Relaxed point defects in Cu2MgSiTe4 (I-42m)

Each is one defect in a periodic cell, named by the atoms that it adds and removes. Nearby atoms may have rearranged, and its site needn't be the most stable one. Unless it was free, the lattice is the bulk crystal's, which may come from another functional.

One interstitial H atom (Cu12HMg6Si6Te24, charge +1), loosely relaxed in r2SCAN+rVV10:
49
Lattice="3.055 -9.1649 -5.8706 3.055 9.1649 -5.8706 9.1649 -3.055 5.8706" pbc="T T T"
Cu 6.106 -3.051 -8.795
H 8.315 0.39 -8.061
Te 4.687 -1.409 -7.45
Te 7.516 -4.686 -7.434
Te 10.806 -1.474 -7.382
Te 4.672 4.681 -7.448
Te 7.363 1.631 -7.224
Si 6.08 -6.11 -5.898
Mg 9.129 -3.089 -5.829
Si 6.015 -0.051 -5.775
Te 4.651 7.51 -4.364
Te 7.576 -7.456 -4.334
Te 4.696 -4.677 -4.324
Te 10.824 -4.674 -4.3
Te 7.525 -1.411 -4.274
Te 13.626 -1.434 -4.33
Te 4.659 1.433 -4.26
Te 10.819 1.391 -4.276
Te 7.493 4.695 -4.294
Cu 6.428 -9.404 -3.264
Cu 3.011 -6.071 -3.016
Cu 9.205 -6.079 -2.914
Cu 6.105 -3.062 -2.925
Cu 12.214 -3.034 -2.917
Cu 3.033 -0.023 -2.924
Cu 9.155 0.006 -2.908
Cu 6.102 3.055 -2.902
Te 10.587 -7.758 -1.582
Te 7.762 -4.458 -1.578
Te 4.475 -1.638 -1.566
Te 10.585 -1.624 -1.554
Te 1.622 1.627 -1.587
Te 7.742 1.64 -1.559
Te 10.572 4.461 -1.587
Si 9.173 -9.149 -0.006
Mg 12.204 -6.112 -0.014
Si 3.056 -3.069 -0.032
Si 9.167 -3.04 0.004
Mg 6.12 -0.005 -0.003
Mg 12.2 0.011 0.016
Si 9.161 3.065 -0.002
Mg 6.245 -6.004 0.126
Te 10.579 -4.476 1.552
Te 7.742 -1.638 1.566
Te 10.577 1.656 1.569
Cu 9.168 -6.1 2.928
Cu 6.102 -3.063 2.92
Cu 9.17 -0.001 2.918
Mg 9.135 -3.046 5.82

One interstitial H atom (Cu12HMg6Si6Te24, charge -1), loosely relaxed in r2SCAN+rVV10:
49
Lattice="3.055 -9.1649 -5.8706 3.055 9.1649 -5.8706 9.1649 -3.055 5.8706" pbc="T T T"
Cu 6.151 -3.025 -8.837
Te 7.522 -4.708 -7.46
Te 4.705 -1.421 -7.463
Te 10.865 -1.386 -7.452
Te 4.753 4.767 -7.452
Te 7.569 1.447 -7.402
Mg 9.204 -3.062 -5.951
Mg 3.05 -3.024 -5.859
Si 6.117 0.001 -5.896
Si 6.12 -6.101 -5.845
Mg 9.162 3.069 -5.749
Te 7.532 -1.468 -4.377
Te 4.647 1.413 -4.382
Te 7.569 -7.452 -4.266
Te 4.712 -4.648 -4.302
Te 10.755 -4.61 -4.264
Te 13.695 -1.391 -4.319
Te 10.884 1.445 -4.274
Te 7.539 4.768 -4.256
Te 4.724 7.587 -4.308
Cu 9.212 -0.066 -3.072
Cu 6.054 3.076 -3.051
Cu 6.163 -9.124 -2.924
Cu 3.092 -6.084 -2.922
Cu 6.111 -3.018 -2.891
Cu 12.267 -3.008 -2.938
Cu 3.083 -0.015 -2.917
Cu 9.151 -5.995 -2.846
Cu 12.164 3.159 -2.8
Cu 9.279 6.058 -2.829
Te 7.703 1.572 -1.826
Te 10.621 -7.72 -1.584
Te 10.58 -1.636 -1.579
Te 7.702 -4.44 -1.465
Te 4.56 -1.545 -1.488
Te 1.664 1.575 -1.481
Te 10.431 4.325 -1.366
Mg 12.24 0.047 -0.085
Mg 12.126 6.005 -0.064
Si 9.213 -9.126 0.003
Si 3.105 -2.99 0.013
Si 9.178 -3.022 0.049
Mg 6.276 0.156 0.065
Si 8.67 2.56 0.326
H 7.759 1.654 1.107
Te 10.58 -4.469 1.601
Te 7.789 -1.617 1.623
Te 10.665 1.574 1.595
Cu 9.275 -0.032 3.009

One interstitial H atom (Cu12HMg6Si6Te24, atomic moments summing to 0.5 μB), loosely relaxed in r2SCAN+rVV10:
49
Lattice="3.055 -9.1649 -5.8706 3.055 9.1649 -5.8706 9.1649 -3.055 5.8706" pbc="T T T"
Cu 6.091 -3.053 -8.804
H 8.215 0.404 -7.999
Te 4.644 -1.449 -7.46
Te 4.664 4.704 -7.474
Te 7.507 -4.693 -7.445
Te 10.816 -1.457 -7.399
Te 7.354 1.776 -7.184
Si 6.084 -6.106 -5.89
Mg 9.134 -3.083 -5.859
Mg 3.089 3.053 -5.863
Si 6.074 -0.052 -5.822
Te 7.554 -7.479 -4.321
Te 4.692 -4.664 -4.336
Te 10.809 -4.68 -4.327
Te 7.565 -1.47 -4.263
Te 13.64 -1.456 -4.326
Te 4.682 1.425 -4.276
Te 10.826 1.364 -4.277
Te 7.505 4.716 -4.279
Te 4.671 7.51 -4.339
Cu 6.334 -9.34 -3.162
Cu 2.995 -6.05 -3.047
Cu 9.197 -6.089 -2.93
Cu 6.12 -3.086 -2.914
Cu 12.205 -3.049 -2.925
Cu 3.048 -0.003 -2.938
Cu 9.157 -0.019 -2.9
Cu 6.104 3.061 -2.913
Te 10.586 -7.755 -1.58
Te 7.765 -4.486 -1.55
Te 4.475 -1.64 -1.583
Te 1.621 1.628 -1.578
Te 7.743 1.634 -1.575
Te 10.579 4.462 -1.583
Te 10.606 -1.627 -1.541
Si 9.188 -9.17 -0.005
Mg 12.198 -6.107 -0.018
Si 3.053 -3.066 -0.034
Si 9.17 -3.037 0.002
Mg 6.1 0.001 -0.012
Si 9.165 3.051 -0.006
Mg 6.24 -6.023 0.148
Te 10.594 1.631 1.541
Te 10.583 -4.466 1.557
Te 7.738 -1.624 1.557
Cu 9.156 -6.094 2.903
Cu 6.115 -3.051 2.935
Cu 9.174 0.004 2.916
Mg 9.161 -3.068 5.839
